Relaxed point defects in Sc5Ti4N7 (Cm)

Each is one defect in a periodic cell, named by the atoms that it adds and removes. Nearby atoms may have rearranged, and its site needn't be the most stable one. Unless it was free, the lattice is the bulk crystal's, which may come from another functional.

O in place of one N atom (N34OSc25Ti20), relaxed in r2SCAN:
80
Lattice="5.1875 7.8258 0.1031 5.1875 -7.8258 0.1031 5.2548 0 -11.5523" pbc="T T T"
Sc 9.016 -3.126 -10.833
Sc 9.011 0 -10.835
Sc 9.016 3.126 -10.833
Sc 14.181 -1.592 -10.715
Sc 14.181 1.592 -10.715
N 7.593 -1.561 -10.165
N 7.593 1.561 -10.165
N 12.797 -3.124 -10.056
N 12.806 0 -10.058
N 12.797 3.124 -10.056
Sc 6.153 0 -9.495
Sc 11.333 -4.699 -9.43
Sc 11.33 -1.566 -9.432
Sc 11.33 1.566 -9.432
Sc 11.333 4.699 -9.43
N 9.93 -6.267 -8.695
N 9.934 -3.13 -8.667
N 9.936 0 -8.665
N 9.934 3.13 -8.667
N 9.93 6.267 -8.695
Sc 8.463 -4.696 -8.161
Sc 8.454 -1.565 -8.161
Sc 8.454 1.565 -8.161
Sc 8.463 4.696 -8.161
Sc 13.652 0 -8.065
N 6.977 -3.132 -7.484
N 6.976 0 -7.495
N 6.977 3.132 -7.484
N 12.165 -1.565 -7.378
N 12.165 1.565 -7.378
Ti 5.714 -1.567 -6.906
Ti 5.714 1.567 -6.906
Ti 10.9 -3.132 -6.824
Ti 10.899 0 -6.83
Ti 10.9 3.132 -6.824
Ti 7.764 -6.265 -5.636
Ti 7.764 -3.128 -5.638
Ti 7.757 0 -5.635
Ti 7.764 3.128 -5.638
Ti 7.764 6.265 -5.636
Ti 4.698 -3.128 -4.484
Ti 4.701 0 -4.482
Ti 4.698 3.128 -4.484
Ti 9.885 -1.568 -4.386
Ti 9.885 1.568 -4.386
N 3.394 -1.565 -3.898
N 3.394 1.565 -3.898
N 8.584 -3.13 -3.797
N 8.586 0 -3.795
N 8.584 3.13 -3.797
Ti 7.218 -4.694 -3.153
Ti 2.03 0 -3.245
Ti 7.218 4.694 -3.153
Ti 7.221 -1.564 -3.149
Ti 7.221 1.564 -3.149
N 5.767 -6.268 -2.665
N 5.769 -3.13 -2.682
N 5.77 0 -2.679
N 5.769 3.13 -2.682
N 5.767 6.268 -2.665
Sc 4.323 -4.696 -1.949
Sc 4.329 -1.565 -1.95
Sc 9.503 0 -1.875
Sc 4.329 1.565 -1.95
Sc 4.323 4.696 -1.949
N 2.847 -3.126 -1.344
N 2.836 0 -1.342
N 2.847 3.126 -1.344
N 8.047 -1.561 -1.237
N 8.047 1.561 -1.237
Sc 1.454 -1.592 -0.682
Sc 1.454 1.592 -0.682
Sc 6.619 -3.126 -0.568
Sc 6.622 0 -0.564
Sc 6.619 3.126 -0.568
O 0.011 0 -0.011
N 5.197 -4.711 0.094
N 5.196 -1.567 0.096
N 5.196 1.567 0.096
N 5.197 4.711 0.094
